Relaxed point defects in DyRuSi2 (P21/m)

Each is one defect in a periodic cell, named by the atoms that it adds and removes. Nearby atoms may have rearranged, and its site needn't be the most stable one. Unless it was free, the lattice is the bulk crystal's, which may come from another functional.

One Dy vacancy (Dy11Ru12Si24), relaxed in r2SCAN:
47
Lattice="2.698 3.993 7.9858 -8.8161 3.993 -0.0489 -6.1181 -3.993 7.9368" pbc="T T T"
Dy -6.572 3.02 1.631
Ru -4.559 0.981 3.025
Ru -0.097 0.99 3.09
Si -2.306 0.992 3.849
Si -6.731 0.992 3.876
Si -3.792 2.969 4.031
Si -3.788 -0.981 4.059
Si -8.192 3.018 4.101
Si -6.724 4.993 4.088
Ru -5.975 -0.999 4.88
Ru -5.938 2.941 4.891
Ru -10.384 3.033 4.878
Ru -1.574 2.962 4.906
Dy -12.741 1.001 6.324
Dy -8.345 1.004 6.329
Dy -3.954 4.988 6.342
Dy -3.919 0.996 6.354
Si -10.512 -0.997 7.206
Si -6.109 -1.001 7.236
Si -10.481 3.012 7.226
Si -6.116 3.003 7.232
Si -6.129 6.981 7.223
Si -1.673 2.972 7.252
Si -6.096 -3.007 8.677
Si -10.538 1.015 8.672
Si -6.111 1.002 8.674
Si -1.771 0.995 8.704
Si -6.07 5.005 8.669
Si -1.724 4.977 8.668
Dy -8.299 -0.994 9.528
Dy -8.274 3.022 9.538
Dy -3.882 -1.017 9.62
Dy -3.89 2.996 9.566
Dy 0.505 2.965 9.551
Ru -10.676 0.992 11.029
Ru -6.262 0.986 11.016
Ru -6.254 5.01 11.014
Ru -1.841 1.025 11.059
Si -8.428 0.977 11.865
Si -4.034 1.005 11.858
Si -8.417 5.026 11.878
Si -9.899 3.004 11.972
Si -5.517 2.996 12.007
Si -5.498 -1.026 12.078
Ru -12.053 3.048 12.824
Ru -7.678 2.998 12.842
Dy -5.654 0.987 14.308
